Relaxed surfaces of ScCuSb (P63mc)

Miller indices refer to the conventional cell with roughly a = 4.2 Å, c = 22.9 Å. A slab's termination, or an adsorbate's site, needn't be the most stable one. Unless it was free, the lattice is the bulk crystal's, which may come from another functional.

A (10-19) slab (30 Cu, 30 Sb and 30 Sc atoms), relaxed in PBEsol with the first 29 atoms held:
90
Lattice="4.2153 0 0 2.1076 40.0928 0 0 0 24.7796" pbc="T T F"
Sc 2.108 22.153 10.59
Sb 4.215 38.492 10.596
Sb 2.108 31.387 11.053
Sc 4.215 0.611 11.636
Sb 4.215 24.369 11.634
Cu 2.108 2.29 11.913
Sc 4.215 33.453 11.884
Sb 4.215 3.824 11.983
Cu 2.108 37.999 12.015
Sc 4.215 6.851 12.065
Sb 4.215 9.845 12.099
Cu 2.108 11.398 12.197
Sc 4.215 12.908 12.233
Sb 4.215 15.952 12.34
Cu 4.215 21.838 12.262
Cu 2.108 17.454 12.363
Sc 2.108 26.399 12.414
Cu 4.215 30.946 12.546
Sc 4.215 19.162 12.682
Sb 2.108 35.5 12.688
Sb 4.215 28.395 13.145
Sb 2.108 21.377 13.727
Sc 4.215 37.713 13.728
Sc 2.108 30.461 13.976
Cu 2.108 39.391 14.006
Sb 2.108 0.832 14.075
Cu 4.215 35.007 14.107
Sc 2.108 3.859 14.157
Sb 2.108 6.853 14.191
Cu 2.108 8.441 7.644
Sb 4.215 30.402 7.559
Sb 4.215 9.934 7.699
Sc 4.215 6.907 7.826
Sb 4.215 15.807 7.804
Cu 4.215 3.919 7.923
Cu 2.108 17.354 7.878
Cu 4.215 36.829 7.932
Sc 4.215 39.406 7.872
Sc 4.215 18.944 8.008
Sb 4.215 21.894 7.996
Sc 4.215 12.767 8.12
Cu 4.215 27.918 8.09
Cu 2.108 23.3 8.294
Sc 2.108 32.147 8.308
Sb 4.215 1.353 8.38
Sc 4.215 24.985 8.696
Sb 4.215 34.366 8.864
Sb 2.108 27.256 9.349
Sc 2.108 3.556 9.578
Sc 2.108 36.578 9.566
Cu 2.108 0.914 9.946
Cu 4.215 5.28 9.853
Sb 2.108 6.85 9.943
Sc 2.108 9.881 9.909
Sb 2.108 12.89 10.051
Cu 4.215 14.488 10.136
Sc 2.108 15.992 10.089
Sb 2.108 18.966 10.19
Cu 2.108 24.829 10.203
Cu 4.215 20.473 10.254
Sc 4.215 29.354 10.262
Cu 2.108 34.001 10.399
Cu 4.215 8.401 14.287
Sc 2.108 9.927 14.386
Sb 2.108 12.931 14.421
Cu 4.215 14.459 14.449
Cu 2.108 18.863 14.363
Sc 4.215 23.347 14.544
Cu 2.108 27.919 14.609
Sc 2.108 16.229 14.715
Sb 4.215 32.567 14.926
Sb 2.108 25.448 15.439
Sc 2.108 34.849 15.623
Sb 4.215 18.398 15.893
Cu 4.215 36.557 16.017
Sc 4.215 0.939 16.051
Cu 2.108 31.87 16.142
Sc 4.215 27.566 16.169
Cu 4.215 15.858 16.339
Sb 2.108 38.026 16.282
Sb 4.215 3.765 16.384
Sc 4.215 6.803 16.372
Cu 2.108 5.246 16.458
Sc 4.215 12.824 16.508
Sc 2.108 20.587 16.512
Sb 4.215 9.765 16.632
Cu 2.108 11.286 16.658
Cu 4.215 24.773 16.718
Sb 2.108 29.403 16.817
Sb 4.215 22.322 17.269

A (20-21) slab (36 Cu, 36 Sb and 36 Sc atoms), relaxed in PBEsol with the first 52 atoms held:
108
Lattice="4.2153 0 0 2.1076 46.1007 0 0 0 28.5466" pbc="T T F"
Sc 4.215 30.243 11.843
Cu 2.108 44.496 11.755
Cu 4.215 0.817 11.947
Sb 2.108 16.834 11.999
Cu 4.215 32.946 12.058
Sc 4.215 3.546 12.164
Cu 4.215 35.369 12.25
Cu 4.215 6.253 12.379
Sc 2.108 22.634 12.46
Sc 4.215 38.098 12.467
Sb 4.215 8.971 12.595
Cu 4.215 40.804 12.682
Sb 4.215 13.203 12.931
Sb 2.108 28.287 12.909
Sb 4.215 43.522 12.898
Sb 2.108 1.654 13.234
Sc 4.215 18.597 13.36
Sc 2.108 34.087 13.369
Cu 4.215 21.301 13.574
Sc 2.108 7.048 13.663
Cu 4.215 23.723 13.767
Sb 2.108 39.74 13.818
Cu 2.108 9.752 13.878
Sc 4.215 26.452 13.984
Cu 2.108 12.174 14.07
Cu 4.215 29.158 14.199
Sc 2.108 14.903 14.287
Sc 2.108 45.54 14.279
Sb 4.215 31.877 14.414
Cu 2.108 17.609 14.502
Sb 4.215 5.092 14.728
Sb 2.108 20.327 14.718
Sb 4.215 36.109 14.751
Sb 2.108 24.56 15.054
Sc 4.215 10.892 15.189
Sc 4.215 41.503 15.179
Cu 4.215 44.207 15.394
Sc 2.108 29.954 15.482
Cu 2.108 0.528 15.586
Sb 4.215 16.545 15.638
Cu 2.108 32.657 15.697
Sc 2.108 3.257 15.803
Cu 2.108 35.079 15.89
Cu 2.108 5.964 16.018
Sc 4.215 22.345 16.099
Sc 2.108 37.809 16.106
Sb 2.108 8.682 16.234
Cu 2.108 40.515 16.321
Sb 4.215 27.998 16.548
Sb 2.108 43.233 16.537
Sb 2.108 12.914 16.57
Sb 4.215 1.365 16.873
Sb 4.215 5.346 7.63
Cu 2.108 6.552 8.45
Sc 2.108 3.696 8.808
Sb 2.108 9.15 8.908
Sc 4.215 22.843 9.133
Sb 4.215 28.488 9.385
Sb 2.108 13.555 9.471
Sb 4.215 1.827 9.602
Sc 2.108 18.865 9.706
Sc 4.215 7.309 9.898
Cu 2.108 21.535 9.888
Cu 4.215 9.984 10.15
Cu 2.108 24.005 10.147
Cu 2.108 29.608 10.298
Cu 4.215 12.421 10.375
Sc 2.108 26.798 10.419
Sc 4.215 15.147 10.687
Cu 4.215 17.838 10.738
Sc 4.215 45.972 10.724
Sb 2.108 32.139 10.826
Sb 2.108 5.438 11.099
Sb 4.215 20.547 11.07
Sb 2.108 36.476 11.302
Sb 4.215 24.874 11.403
Sc 2.108 11.127 11.473
Sc 2.108 41.812 11.595
Sc 4.215 33.786 16.926
Sc 2.108 18.255 17.151
Cu 2.108 20.97 17.244
Sc 4.215 6.777 17.265
Cu 2.108 23.399 17.449
Sb 4.215 39.509 17.472
Cu 4.215 9.423 17.58
Sc 2.108 26.13 17.58
Cu 4.215 11.896 17.697
Sc 4.215 14.693 17.858
Sc 4.215 44.968 17.906
Cu 2.108 28.792 17.952
Sb 2.108 31.517 18.042
Sb 4.215 20.01 18.354
Sb 2.108 35.855 18.387
Sc 2.108 10.603 18.536
Sb 4.215 24.365 18.531
Cu 4.215 17.438 18.642
Cu 4.215 0.067 19.028
Sc 2.108 41.147 19.006
Sc 4.215 29.647 19.128
Sb 2.108 16.118 19.222
Cu 2.108 43.827 19.193
Cu 4.215 32.32 19.341
Cu 4.215 34.789 19.45
Sc 4.215 37.609 19.659
Sc 2.108 33.493 20.292
Sb 4.215 42.885 20.262
Cu 4.215 40.311 20.486
Sb 2.108 38.993 21.058

A (0001) slab (24 Cu, 24 Sb and 24 Sc atoms), relaxed in PBEsol with the first 44 atoms held:
72
Lattice="8.4306 0 0 -4.2153 7.3011 0 0 0 37.878" pbc="T T F"
Sb 0 2.434 12.892
Sb 4.215 2.434 12.892
Sb -2.108 6.084 12.892
Sb 2.108 6.084 12.892
Cu 2.108 1.217 13.771
Cu 6.323 1.217 13.771
Cu 0 4.867 13.771
Cu 4.215 4.867 13.771
Sc 0 0 15.012
Sc 4.215 0 15.012
Sc -2.108 3.651 15.012
Sc 2.108 3.651 15.012
Cu 2.108 1.217 16.201
Cu 6.323 1.217 16.201
Cu 0 4.867 16.201
Cu 4.215 4.867 16.201
Sb 0 2.434 17.137
Sb 4.215 2.434 17.137
Sb -2.108 6.084 17.137
Sb 2.108 6.084 17.137
Sc 2.108 1.217 18.939
Sc 6.323 1.217 18.939
Sc 0 4.867 18.939
Sc 4.215 4.867 18.939
Sb 0 0 20.683
Sb 4.215 0 20.683
Sb -2.108 3.651 20.683
Sb 2.108 3.651 20.683
Cu 2.108 1.217 21.654
Cu 6.323 1.217 21.654
Cu 0 4.867 21.654
Cu 4.215 4.867 21.654
Sc 0 2.434 22.548
Sc 4.215 2.434 22.548
Sc -2.108 6.084 22.548
Sc 2.108 6.084 22.548
Sb 2.108 1.217 24.381
Sb 6.323 1.217 24.381
Sb 0 4.867 24.381
Sb 4.215 4.867 24.381
Cu 0 2.434 25.26
Cu 4.215 2.434 25.26
Cu -2.108 6.084 25.26
Cu 2.108 6.084 25.26
Sc 2.108 6.084 7.833
Sb -2.108 3.651 9.103
Sb 2.108 3.655 9.184
Sb 0.004 7.299 9.184
Sb 4.212 7.299 9.184
Cu -0.005 2.437 9.972
Cu 4.221 2.437 9.972
Cu -2.108 6.078 9.972
Cu 2.108 6.084 10.327
Sc 2.108 1.217 11.017
Sc 6.323 1.315 11.059
Sc -0.085 4.818 11.059
Sc 4.3 4.818 11.059
Sc 0.009 0.005 26.495
Sc 4.206 0.005 26.495
Sc 2.108 3.64 26.495
Sc -2.108 3.651 26.578
Cu 0.061 2.399 27.692
Cu 4.155 2.399 27.692
Cu 2.108 6.084 27.67
Cu -2.108 6.154 27.692
Sb 6.323 1.154 28.554
Sb 0.054 4.899 28.554
Sb 4.161 4.899 28.554
Sb 2.108 1.217 28.97
Sc -0.484 2.713 30.244
Sc 4.699 2.713 30.244
Sc -2.108 5.525 30.244
